Relaxed crystal structures

LiBiCl4 (Cmmm), relaxed in r2SCAN+rVV10:
{"group": "Cmmm", "cell": {"a": 8.572, "b": 8.995, "c": 4.011}, "sites": [["Li", "2a", 0, 0, 0], ["Bi", "2c", 0.5, 0, 0.5], ["Cl", "4h", 0.1879, 0, 0.5], ["Cl", "4i", 0, 0.2925, 0]]}

CsAgCl4 (C2/c), relaxed in r2SCAN+rVV10:
{"group": "C2/c", "cell": {"a": 14.199, "b": 6.26, "c": 8.158, "beta": 104.79}, "sites": [["Cs", "4e", 0, 0.3493, 0.25], ["Ag", "4c", 0.25, 0.25, 0], ["Cl", "8f", 0.0892, 0.142, 0.9222], ["Cl", "8f", 0.2044, 0.5528, 0.1265]]}

CsReCl4 (P4/mmm), relaxed in r2SCAN+rVV10:
{"group": "P4/mmm", "cell": {"a": 7.941, "c": 7.294}, "sites": [["Cs", "2e", 0, 0.5, 0.5], ["Re", "2g", 0, 0, 0.1525], ["Cl", "8r", 0.2023, 0.2023, 0.225]]}

LiCoCl4 (P2/c), relaxed in r2SCAN+rVV10:
{"group": "P2/c", "cell": {"a": 5.626, "b": 6.801, "c": 5.87, "beta": 95.72}, "sites": [["Li", "2f", 0.5, 0.6092, 0.25], ["Co", "2e", 0, 0.1235, 0.25], ["Cl", "4g", 0.2194, 0.1077, 0.9498], ["Cl", "4g", 0.2389, 0.3599, 0.4129]]}

CoCl3 (C2/m), no spin, relaxed in r2SCAN+rVV10:
{"group": "C2/m", "cell": {"a": 5.721, "b": 9.908, "c": 5.925, "beta": 107.77}, "sites": [["Co", "4g", 0, 0.1666, 0], ["Cl", "4i", 0.2151, 0, 0.2253], ["Cl", "8j", 0.252, 0.1775, 0.7766]]}

CsICl4 (I4/mcm), relaxed in r2SCAN+rVV10:
{"group": "I4/mcm", "cell": {"a": 7.8, "c": 14.495}, "sites": [["Cs", "4a", 0, 0, 0.25], ["I", "4d", 0, 0.5, 0], ["Cl", "16l", 0.1631, 0.6631, 0.1216]]}

BaPdCl4 (I4/mcm), relaxed in r2SCAN+rVV10:
{"group": "I4/mcm", "cell": {"a": 7.212, "c": 12.767}, "sites": [["Ba", "4a", 0, 0, 0.25], ["Pd", "4d", 0, 0.5, 0], ["Cl", "16l", 0.1634, 0.6634, 0.1259]]}

RbBrCl4 (I4/mcm), relaxed in r2SCAN+rVV10:
{"group": "I4/mcm", "cell": {"a": 7.534, "c": 13.291}, "sites": [["Rb", "4a", 0, 0, 0.25], ["Br", "4d", 0, 0.5, 0], ["Cl", "16l", 0.1604, 0.6604, 0.1255]]}

RbAuCl4 (I4/mcm), relaxed in r2SCAN+rVV10:
{"group": "I4/mcm", "cell": {"a": 7.407, "c": 13.254}, "sites": [["Rb", "4a", 0, 0, 0.25], ["Au", "4d", 0, 0.5, 0], ["Cl", "16l", 0.1571, 0.6571, 0.121]]}

RbAgCl4 (I4/mcm), relaxed in r2SCAN+rVV10:
{"group": "I4/mcm", "cell": {"a": 7.298, "c": 13.541}, "sites": [["Rb", "4a", 0, 0, 0.25], ["Ag", "4d", 0, 0.5, 0], ["Cl", "16l", 0.1606, 0.6606, 0.1186]]}

CsCoCl4 (C2/c), relaxed in r2SCAN+rVV10:
{"group": "C2/c", "cell": {"a": 6.989, "b": 17.577, "c": 5.72, "beta": 101.37}, "sites": [["Cs", "4e", 0, 0.3144, 0.25], ["Co", "4e", 0, 0.0498, 0.25], ["Cl", "8f", 0.181, 0.041, 0.6174], ["Cl", "8f", 0.2007, 0.1406, 0.1606]]}

KCoCl4 (C2/c), relaxed in r2SCAN:
{"group": "C2/c", "cell": {"a": 6.726, "b": 16.36, "c": 5.738, "beta": 99.13}, "sites": [["K", "4e", 0, 0.3158, 0.25], ["Co", "4e", 0, 0.0536, 0.25], ["Cl", "8f", 0.1869, 0.0445, 0.608], ["Cl", "8f", 0.2084, 0.1513, 0.1564]]}

KCoCl4 (C2/c), relaxed in r2SCAN+rVV10:
{"group": "C2/c", "cell": {"a": 6.512, "b": 16.388, "c": 5.674, "beta": 100.61}, "sites": [["K", "4e", 0, 0.3132, 0.25], ["Co", "4e", 0, 0.0537, 0.25], ["Cl", "8f", 0.1952, 0.0439, 0.6153], ["Cl", "8f", 0.2147, 0.1511, 0.1599]]}

CsCoCl4 (P-1), relaxed in r2SCAN+rVV10:
{"group": "P-1", "cell": {"a": 5.802, "b": 7.369, "c": 7.847, "alpha": 106.58, "beta": 97.55, "gamma": 104.63}, "sites": [["Cs", "2i", 0.1913, 0.1622, 0.3765], ["Co", "2i", 0.3, 0.5949, 0.1002], ["Cl", "2i", 0.0022, 0.2929, 0.9929], ["Cl", "2i", 0.2154, 0.6414, 0.3765], ["Cl", "2i", 0.4111, 0.5395, 0.8269], ["Cl", "2i", 0.4351, 0.1003, 0.7998]]}

CsCoCl4 (P21/c), relaxed in r2SCAN+rVV10:
{"group": "P2_1/n", "cell": {"a": 5.805, "b": 15.202, "c": 7.215, "beta": 106.05}, "sites": [["Cs", "4e", 0.0876, 0.1871, 0.0173], ["Co", "4e", 0.2719, 0.0484, 0.5617], ["Cl", "4e", -0.003, 0.9983, 0.2891], ["Cl", "4e", 0.104, 0.1817, 0.5103], ["Cl", "4e", 0.5348, 0.0838, 0.3967], ["Cl", "4e", 0.5173, 0.096, 0.8366]]}

CsCoCl4 (C2/c), relaxed in r2SCAN+rVV10:
{"group": "C2/c", "cell": {"a": 15.187, "b": 6.158, "c": 6.929, "beta": 106.66}, "sites": [["Cs", "4e", 0, 0.3368, 0.25], ["Co", "4c", 0.25, 0.25, 0], ["Cl", "8f", 0.1052, 0.1461, 0.8988], ["Cl", "8f", 0.2067, 0.5416, 0.1446]]}
